Relaxed structures: P-3m1 BaMg2Sb2(0001) on P-62m CaAgAs(10-10)

3 cells of BaMg2Sb2(0001) on 2 of CaAgAs(10-10), with [01-10] along [1-213]; the film is strained by +3.1% and +0.2% in the plane and −1.0% along its normal. The learned potential PET-MAD placed the film on the substrate, for up to three pairs of terminations. DFT then relaxed up to 6 Å on each side of the interface, with the rest of the substrate held and the rest of the film rigid, and the same atoms of each slab alone.

The interface (24 Ag, 24 As, 9 Ba, 24 Ca, 18 Mg and 18 Sb atoms), relaxed in r2SCAN+rVV10:
117
Lattice="4.2642 7.1804 0 -4.2642 7.1804 0 0 0 60.48" pbc="T T F"
As 0.001 0.005 6.791
As 0.001 7.186 6.791
Ca -0.001 2.899 6.879
Ca -0.001 10.079 6.879
Ag -2.132 5.588 7.048
Ag 2.132 5.588 7.048
Ag -2.137 8.082 8.34
Ag 2.127 8.082 8.34
As -2.132 10.751 8.793
As 2.132 10.751 8.793
Ca -0.001 5.732 9.392
Ca -0.001 12.912 9.392
Ca -0.001 2.072 10.436
Ca -0.001 9.253 10.436
As -2.133 7.178 10.957
As 2.131 7.178 10.957
Ag -2.132 4.486 11.445
Ag 2.132 4.486 11.445
As 0 3.59 12.997
Ca 0 6.562 12.997
Ag -2.132 8.979 12.997
Ag 2.132 8.979 12.997
As 0 10.771 12.997
Ca 0 13.742 12.997
Ag -2.132 4.486 14.548
Ag 2.132 4.486 14.548
As -2.132 7.18 15.069
As 2.132 7.18 15.069
Ca 0 2.104 15.57
Ca 0 9.285 15.57
Ca 0 5.695 16.642
Ca 0 12.875 16.642
As -2.132 3.59 17.142
As 2.132 3.59 17.142
Ag -2.132 8.076 17.663
Ag 2.132 8.076 17.663
As 0 0 19.215
Ca 0 2.971 19.215
Ag -2.132 5.388 19.215
Ag 2.132 5.388 19.215
As 0 7.18 19.215
Ca 0 10.152 19.215
Ag -2.132 8.076 20.767
Ag 2.132 8.076 20.767
As -2.132 3.59 21.288
As 2.132 3.59 21.288
Ca 0 5.695 21.788
Ca 0 12.875 21.788
Ca 0 2.104 22.86
Ca 0 9.285 22.86
As -2.132 7.18 23.361
As 2.132 7.18 23.361
Ag -2.132 4.486 23.882
Ag 2.132 4.486 23.882
As 0.008 3.598 25.373
Ca 0.009 6.568 25.444
Ag -2.129 8.964 25.405
Ag 2.139 8.964 25.431
As -0.009 10.765 25.371
Ca -0.006 13.739 25.446
Ag 2.142 4.538 26.909
Ag -2.143 4.556 26.86
As -2.138 7.16 27.465
As 2.148 7.194 27.63
Ca 0.042 2.161 27.925
Ca 0.023 9.355 27.94
Ca 0.029 5.605 29.18
As -2.155 3.671 29.318
Ca -0.056 12.772 29.281
As -2.148 10.727 29.394
Ag -1.899 7.97 29.912
Ag 2.39 8.373 30.074
Mg -2.115 4.334 31.81
Mg -2.205 9.79 31.82
Mg 2.16 6.659 32.109
Sb -0.707 6.915 32.26
Sb -0.696 1.951 32.614
Sb -0.552 11.718 32.955
Ba -3.395 6.908 34.84
Ba 0.774 9.228 34.827
Ba 0.739 4.463 34.853
Sb -2.039 4.476 37.002
Sb 2.226 6.869 37.002
Sb -2.039 9.262 37.002
Mg -0.606 2.081 37.866
Mg -0.606 6.868 37.866
Mg -0.606 11.655 37.866
Mg -2.05 4.474 39.889
Mg 2.214 6.868 39.889
Mg -2.05 9.261 39.889
Sb -0.62 2.082 40.754
Sb -0.62 6.869 40.754
Sb -0.62 11.656 40.754
Ba 0.803 4.475 42.915
Ba -3.461 6.868 42.915
Ba 0.803 9.261 42.915
Sb -2.039 4.476 45.073
Sb 2.226 6.869 45.073
Sb -2.039 9.262 45.073
Mg -0.606 2.081 45.937
Mg -0.606 6.868 45.937
Mg -0.606 11.655 45.937
Mg -2.05 4.474 47.96
Mg 2.214 6.868 47.96
Mg -2.05 9.261 47.96
Sb -0.62 2.082 48.824
Sb -0.62 6.869 48.824
Sb -0.62 11.656 48.824
Ba 0.818 4.475 50.974
Ba -3.446 6.868 50.974
Ba 0.818 9.262 50.974
Sb -2.031 4.471 53.251
Sb 2.233 6.864 53.251
Sb -2.031 9.257 53.251
Mg -0.595 2.08 53.743
Mg -0.595 6.867 53.743
Mg -0.595 11.653 53.743

The strained slab of P-3m1 BaMg2Sb2(0001) alone (9 Ba, 18 Mg and 18 Sb atoms), relaxed in r2SCAN+rVV10:
45
Lattice="4.2642 7.1804 0 -4.2642 7.1804 0 0 0 35.84" pbc="T T F"
Mg -2.062 4.483 7.09
Mg 2.201 6.877 7.091
Mg -2.062 9.269 7.092
Sb -0.624 2.09 7.587
Sb -0.622 6.876 7.59
Sb -0.623 11.664 7.592
Ba 0.795 4.483 9.864
Ba -3.47 6.876 9.86
Ba 0.794 9.27 9.862
Sb -2.029 4.482 12.01
Sb 2.235 6.875 12.01
Sb -2.029 9.269 12.01
Mg -0.597 2.088 12.873
Mg -0.597 6.875 12.873
Mg -0.597 11.662 12.873
Mg -2.041 4.481 14.896
Mg 2.223 6.874 14.896
Mg -2.041 9.268 14.896
Sb -0.611 2.088 15.761
Sb -0.611 6.875 15.761
Sb -0.611 11.662 15.761
Ba 0.813 4.481 17.922
Ba -3.452 6.875 17.922
Ba 0.813 9.268 17.922
Sb -2.029 4.482 20.08
Sb 2.235 6.875 20.08
Sb -2.029 9.269 20.08
Mg -0.597 2.088 20.944
Mg -0.597 6.875 20.944
Mg -0.597 11.662 20.944
Mg -2.041 4.481 22.967
Mg 2.223 6.874 22.967
Mg -2.041 9.268 22.967
Sb -0.611 2.088 23.831
Sb -0.611 6.875 23.831
Sb -0.611 11.662 23.831
Ba 0.827 4.481 25.981
Ba -3.437 6.875 25.981
Ba 0.827 9.268 25.981
Sb -2.022 4.477 28.258
Sb 2.242 6.87 28.258
Sb -2.022 9.264 28.258
Mg -0.585 2.086 28.75
Mg -0.585 6.873 28.75
Mg -0.585 11.66 28.75

The interface (24 Ag, 24 As, 9 Ba, 24 Ca, 18 Mg and 18 Sb atoms), relaxed in r2SCAN+rVV10:
117
Lattice="4.2642 7.1804 0 -4.2642 7.1804 0 0 0 60.48" pbc="T T F"
Ag -2.136 8.409 6.731
Ag 2.128 8.409 6.731
As -2.13 3.754 6.959
As 2.134 3.754 6.959
Ca 0.002 5.638 7.327
Ca 0.002 12.818 7.327
Ca -0.003 2.271 8.557
Ca -0.003 9.451 8.557
As -2.133 7.157 9.002
As 2.131 7.157 9.002
Ag -2.136 4.495 9.554
Ag 2.128 4.495 9.554
As 0 3.614 11.136
Ca -0.001 6.577 11.06
Ag -2.131 8.998 11.08
Ag 2.133 8.998 11.08
As 0 10.794 11.136
Ca -0.001 13.757 11.06
Ag -2.132 4.486 12.61
Ag 2.132 4.486 12.61
As -2.132 7.18 13.131
As 2.132 7.18 13.131
Ca 0 2.104 13.632
Ca 0 9.285 13.632
Ca 0 5.695 14.703
Ca 0 12.875 14.703
As -2.132 3.59 15.204
As 2.132 3.59 15.204
Ag -2.132 8.076 15.725
Ag 2.132 8.076 15.725
As 0 0 17.277
Ca 0 2.971 17.277
Ag -2.132 5.388 17.277
Ag 2.132 5.388 17.277
As 0 7.18 17.277
Ca 0 10.152 17.277
Ag -2.132 8.076 18.828
Ag 2.132 8.076 18.828
As -2.132 3.59 19.35
As 2.132 3.59 19.35
Ca 0 5.695 19.85
Ca 0 12.875 19.85
Ca 0 2.104 20.922
Ca 0 9.285 20.922
As -2.132 7.18 21.422
As 2.132 7.18 21.422
Ag -2.132 4.486 21.943
Ag 2.132 4.486 21.943
As 0 3.59 23.495
Ca 0 6.562 23.495
Ag -2.132 8.979 23.495
Ag 2.132 8.979 23.495
As 0 10.771 23.495
Ca 0 13.742 23.495
Ag -2.132 4.486 25.047
Ag 2.132 4.486 25.047
As -2.126 7.189 25.522
As 2.127 7.179 25.521
Ca -0.005 2.093 26.057
Ca -0.014 9.268 26.119
Ca 0.001 12.84 27.02
Ca -0.004 5.727 27.14
As -2.123 3.592 27.663
As 2.049 3.611 27.762
Ag -2.163 8.072 28.101
Ag 2.103 8.065 28.077
As -0.006 7.474 29.54
As 0.015 14.197 29.457
Ca -0.112 2.686 29.676
Ag -1.928 5.463 29.671
Ag 1.941 5.601 29.735
Ca -0.076 10.475 29.705
Mg -3.453 6.655 31.854
Mg 0.778 8.341 31.878
Sb -1.99 3.957 32.25
Mg 0.921 4.207 32.292
Sb -1.989 8.964 32.742
Sb 2.37 6.386 33.003
Ba -0.533 1.694 34.92
Ba -0.434 11.19 34.914
Ba -0.596 6.471 34.958
Sb 0.903 4.054 37.083
Sb -3.362 6.448 37.083
Sb 0.903 8.841 37.083
Mg -1.929 4.053 37.947
Mg 2.335 6.447 37.947
Mg -1.929 8.84 37.947
Mg 0.891 4.053 39.97
Mg -3.373 6.447 39.97
Mg 0.891 8.84 39.97
Sb -1.943 4.054 40.835
Sb 2.321 6.447 40.835
Sb -1.943 8.841 40.835
Ba -0.52 1.66 42.996
Ba -0.52 6.447 42.996
Ba -0.52 11.234 42.996
Sb 0.903 4.054 45.154
Sb -3.362 6.448 45.154
Sb 0.903 8.841 45.154
Mg -1.929 4.053 46.018
Mg 2.335 6.447 46.018
Mg -1.929 8.84 46.018
Mg 0.891 4.053 48.041
Mg -3.373 6.447 48.041
Mg 0.891 8.84 48.041
Sb -1.943 4.054 48.905
Sb 2.321 6.447 48.905
Sb -1.943 8.841 48.905
Ba -0.505 1.66 51.055
Ba -0.505 6.447 51.055
Ba -0.505 11.234 51.055
Sb 0.91 4.049 53.332
Sb -3.354 6.443 53.332
Sb 0.91 8.836 53.332
Mg -1.917 4.052 53.824
Mg 2.347 6.445 53.824
Mg -1.917 8.839 53.824

The interface (24 Ag, 24 As, 9 Ba, 24 Ca, 18 Mg and 18 Sb atoms), relaxed in r2SCAN+rVV10:
117
Lattice="4.2642 7.1804 0 -4.2642 7.1804 0 0 0 61.44" pbc="T T F"
Ca -0.002 1.94 6.964
Ca -0.002 9.12 6.964
As -2.134 7.3 7.353
As 2.13 7.3 7.353
Ag -2.136 4.766 8.092
Ag 2.128 4.766 8.092
As -0.002 3.612 9.382
Ca -0.002 6.623 9.387
As -0.002 10.793 9.382
Ca -0.002 13.804 9.387
Ag -2.133 9.016 9.46
Ag 2.131 9.016 9.46
Ag -2.132 4.492 11.002
Ag 2.132 4.492 11.002
As -2.133 7.19 11.522
As 2.131 7.19 11.522
Ca 0 2.104 11.99
Ca 0 9.285 11.99
Ca 0 5.695 13.062
Ca 0 12.875 13.062
As -2.132 3.59 13.562
As 2.132 3.59 13.562
Ag -2.132 8.076 14.083
Ag 2.132 8.076 14.083
As 0 0 15.635
Ca 0 2.971 15.635
Ag -2.132 5.388 15.635
Ag 2.132 5.388 15.635
As 0 7.18 15.635
Ca 0 10.152 15.635
Ag -2.132 8.076 17.187
Ag 2.132 8.076 17.187
As -2.132 3.59 17.708
As 2.132 3.59 17.708
Ca 0 5.695 18.208
Ca 0 12.875 18.208
Ca 0 2.104 19.28
Ca 0 9.285 19.28
As -2.132 7.18 19.78
As 2.132 7.18 19.78
Ag -2.132 4.486 20.301
Ag 2.132 4.486 20.301
As 0 3.59 21.853
Ca 0 6.562 21.853
Ag -2.132 8.979 21.853
Ag 2.132 8.979 21.853
As 0 10.771 21.853
Ca 0 13.742 21.853
Ag -2.132 4.486 23.405
Ag 2.132 4.486 23.405
As -2.132 7.18 23.926
As 2.132 7.18 23.926
Ca 0 2.104 24.427
Ca 0 9.285 24.427
Ca -0.008 5.69 25.501
Ca 0.005 12.87 25.497
As 2.129 3.616 25.979
As 2.132 10.74 25.957
Ag 2.125 8.046 26.497
Ag -2.136 8.103 26.482
Ag -2.141 5.37 27.941
Ca 0.035 2.971 28.087
Ag 2.131 5.475 28.059
As -4.184 7.176 28.096
As -0.073 7.216 28.079
Ca -0.047 10.167 28.102
Ag 2.178 8.15 29.459
Ag -2.142 8.322 29.636
As 2.118 10.727 29.943
As 2.122 3.806 30.14
Ca -0.149 5.553 30.479
Ca 0.152 12.743 30.609
Mg 2.17 10.002 32.449
Mg 2.081 4.776 32.736
Mg -2.072 7.765 32.72
Sb 3.564 7.457 33.072
Sb -0.693 5.225 33.525
Sb -0.546 9.904 33.677
Ba 0.861 7.529 35.643
Ba 0.776 12.352 35.639
Ba 0.763 2.728 35.662
Sb 2.236 5.145 37.809
Sb -2.028 7.538 37.809
Sb 2.236 9.932 37.809
Mg -0.596 5.144 38.673
Mg 3.668 7.537 38.673
Mg -0.596 9.931 38.673
Mg 2.224 5.144 40.696
Mg -2.04 7.537 40.696
Mg 2.224 9.931 40.696
Sb -0.61 5.144 41.56
Sb 3.654 7.538 41.56
Sb -0.61 9.931 41.56
Ba 0.814 2.75 43.721
Ba 0.814 7.537 43.721
Ba 0.814 12.324 43.721
Sb 2.236 5.145 45.88
Sb -2.028 7.538 45.88
Sb 2.236 9.932 45.88
Mg -0.596 5.144 46.743
Mg 3.668 7.537 46.743
Mg -0.596 9.931 46.743
Mg 2.224 5.144 48.767
Mg -2.04 7.537 48.767
Mg 2.224 9.931 48.767
Sb -0.61 5.144 49.631
Sb 3.654 7.538 49.631
Sb -0.61 9.931 49.631
Ba 0.828 2.751 51.781
Ba 0.828 7.538 51.781
Ba 0.828 12.325 51.781
Sb 2.243 5.14 54.058
Sb -2.021 7.533 54.058
Sb 2.243 9.927 54.058
Mg -0.584 5.142 54.55
Mg 3.68 7.536 54.55
Mg -0.584 9.929 54.55
